Relaxed surfaces of BaAl2O4 (Ama2)

Miller indices refer to the conventional cell with roughly a = 8.8 Å, b = 9.0 Å, c = 5.2 Å. A slab's termination, or an adsorbate's site, needn't be the most stable one. Unless it was free, the lattice is the bulk crystal's, which may come from another functional.

A (100) slab (8 Al, 4 Ba and 16 O atoms), relaxed in r2SCAN with the first 14 atoms held:
28
Lattice="5.1969 0 0 2.5399 4.534 0 0 0 31.725" pbc="T T F"
Al 2.56 1.58 12.313
O 4.42 4.518 12.567
O 4.249 1.617 12.794
O 1.635 2.886 13.02
Al 5.107 3.072 13.275
Ba 5.177 0.068 15
O 4.902 3.265 15
Al 5.107 3.072 16.725
O 1.635 2.886 16.98
O 4.249 1.617 17.206
O 4.42 4.518 17.433
Al 2.56 1.58 17.687
Ba 5.147 0.05 19.413
O 2.493 1.853 19.413
O 1.713 2.865 8.129
Al 5.243 3.023 8.237
O 4.318 1.643 8.52
O 4.547 4.499 8.654
Al 2.614 1.582 8.861
Ba 5.194 0.039 10.585
O 2.441 1.861 10.589
Al 2.565 1.574 21.138
O 4.41 4.515 21.399
O 4.262 1.613 21.612
O 1.633 2.873 21.865
Al 5.095 3.079 22.186
Ba 0.046 0.043 23.65
O 4.844 3.293 23.887

A (100) slab (16 Al, 8 Ba and 32 O atoms), relaxed in r2SCAN with the first 32 atoms held:
56
Lattice="5.1969 0 0 0.1171 9.0679 0 0 0 33.4502" pbc="T T F"
Ba 0.05 0.05 12.313
O 2.704 1.853 12.313
Ba 2.707 4.584 12.313
O 0.164 6.387 12.313
Al 2.637 1.58 14.038
Al 0.097 6.114 14.038
O 0.777 4.518 14.292
O 3.434 9.052 14.292
O 0.947 1.617 14.519
O 3.604 6.151 14.519
O 3.562 2.886 14.745
O 1.022 7.42 14.745
Al 0.09 3.072 15
Al 2.747 7.606 15
Ba 0.02 0.068 16.725
O 0.295 3.265 16.725
Ba 2.677 4.602 16.725
O 2.952 7.799 16.725
Al 0.09 3.072 18.45
Al 2.747 7.606 18.45
O 3.562 2.886 18.705
O 1.022 7.42 18.705
O 0.947 1.617 18.931
O 3.604 6.151 18.931
O 0.777 4.518 19.158
O 3.434 9.052 19.158
Al 2.637 1.58 19.413
Al 0.097 6.114 19.413
Ba 0.05 0.05 21.138
O 2.704 1.853 21.138
Ba 2.707 4.584 21.138
O 0.164 6.387 21.138
O 2.901 8.13 7.942
Ba 5.301 8.849 8.036
Al 2.72 7.535 9.565
O 3.633 2.637 9.761
O 0.978 7.365 9.875
O 1.012 1.565 9.998
Al 0.063 2.981 9.969
O 3.557 6.114 10.155
O 0.68 4.455 10.462
O 3.396 8.89 10.539
Al 2.675 1.444 10.59
Al 5.228 6.097 10.599
Al 2.571 1.563 22.851
O 0.739 4.356 22.911
Al 0.135 5.978 22.861
O 3.337 8.989 22.988
O 0.9 1.58 23.295
O 3.669 6.099 23.453
Al 2.72 7.515 23.481
O 3.518 2.832 23.575
O 1.093 7.171 23.689
Al 0.063 3.001 23.885
Ba 2.644 4.315 25.414
O 0.244 3.596 25.508

A (010) slab (12 Al, 6 Ba and 24 O atoms), relaxed in r2SCAN with the first 14 atoms held:
42
Lattice="5.2551 0 0 0 8.8251 0 0 0 27.8722" pbc="T T F"
O 2.289 2.206 12.384
Al 2.559 0.481 12.463
Al 2.559 3.931 12.463
O 0.964 4.639 12.601
O 0.964 8.599 12.601
O 3.592 0.226 13.857
O 3.592 4.186 13.857
Al 5.187 4.894 13.995
Al 5.187 8.344 13.995
O 4.917 6.619 14.075
O 0.754 0 15.471
Ba 2.559 2.206 15.488
O 0.754 4.413 15.471
Ba 2.559 6.619 15.454
O 5.081 2.206 7.617
Al 5.034 0.62 8.181
Al 5.034 3.793 8.181
O 3.64 4.715 8.173
O 3.64 8.523 8.173
O 0.966 0.22 9.34
O 0.966 4.192 9.34
Al 2.554 4.934 9.501
Al 2.554 8.304 9.501
O 2.284 6.619 9.862
Ba 5.124 6.619 10.917
O 3.381 0.079 10.966
O 3.381 4.334 10.966
Ba 5.186 2.206 11.201
O 4.903 2.206 16.929
Al 5.192 0.464 16.956
Al 5.192 3.949 16.956
O 3.616 4.709 17.076
O 3.616 8.529 17.076
O 0.992 0.184 18.332
O 0.992 4.229 18.332
Al 2.617 4.86 18.546
Al 2.617 8.378 18.546
O 2.358 6.619 18.696
Ba 5.027 6.619 19.604
Ba 4.983 2.206 19.845
O 3.578 0.099 19.881
O 3.578 4.313 19.881

A (100) slab (12 Al, 6 Ba and 24 O atoms), relaxed in r2SCAN with the first 17 atoms held:
42
Lattice="5.1969 0 0 2.5399 4.534 0 0 0 40.5501" pbc="T T F"
Ba 5.177 0.068 15
O 4.902 3.265 15
Al 5.107 3.072 16.725
O 1.635 2.886 16.98
O 4.249 1.617 17.206
O 4.42 4.518 17.433
Al 2.56 1.58 17.687
Ba 5.147 0.05 19.413
O 2.493 1.853 19.413
Al 2.56 1.58 21.138
O 4.42 4.518 21.392
O 4.249 1.617 21.619
O 1.635 2.886 21.845
Al 5.107 3.072 22.1
Ba 5.177 0.068 23.825
O 4.902 3.265 23.825
Al 5.107 3.072 25.55
O 1.726 2.868 8.094
Al 5.26 3.034 8.244
O 4.329 1.666 8.567
O 4.566 4.512 8.653
Al 2.616 1.599 8.864
Ba 5.222 0.057 10.587
O 2.379 1.887 10.586
Al 2.566 1.6 12.304
O 4.452 4.532 12.574
O 4.269 1.644 12.738
O 1.66 2.892 13.061
Al 5.127 3.08 13.276
O 1.635 2.888 25.809
O 4.248 1.619 26.035
O 4.419 4.521 26.251
Al 2.559 1.58 26.517
Ba 5.151 0.048 28.227
O 2.483 1.848 28.243
Al 2.564 1.564 29.967
O 4.41 4.502 30.22
O 4.262 1.602 30.433
O 1.632 2.859 30.7
Al 5.092 3.068 31.012
Ba 0.045 0.034 32.475
O 4.835 3.281 32.712
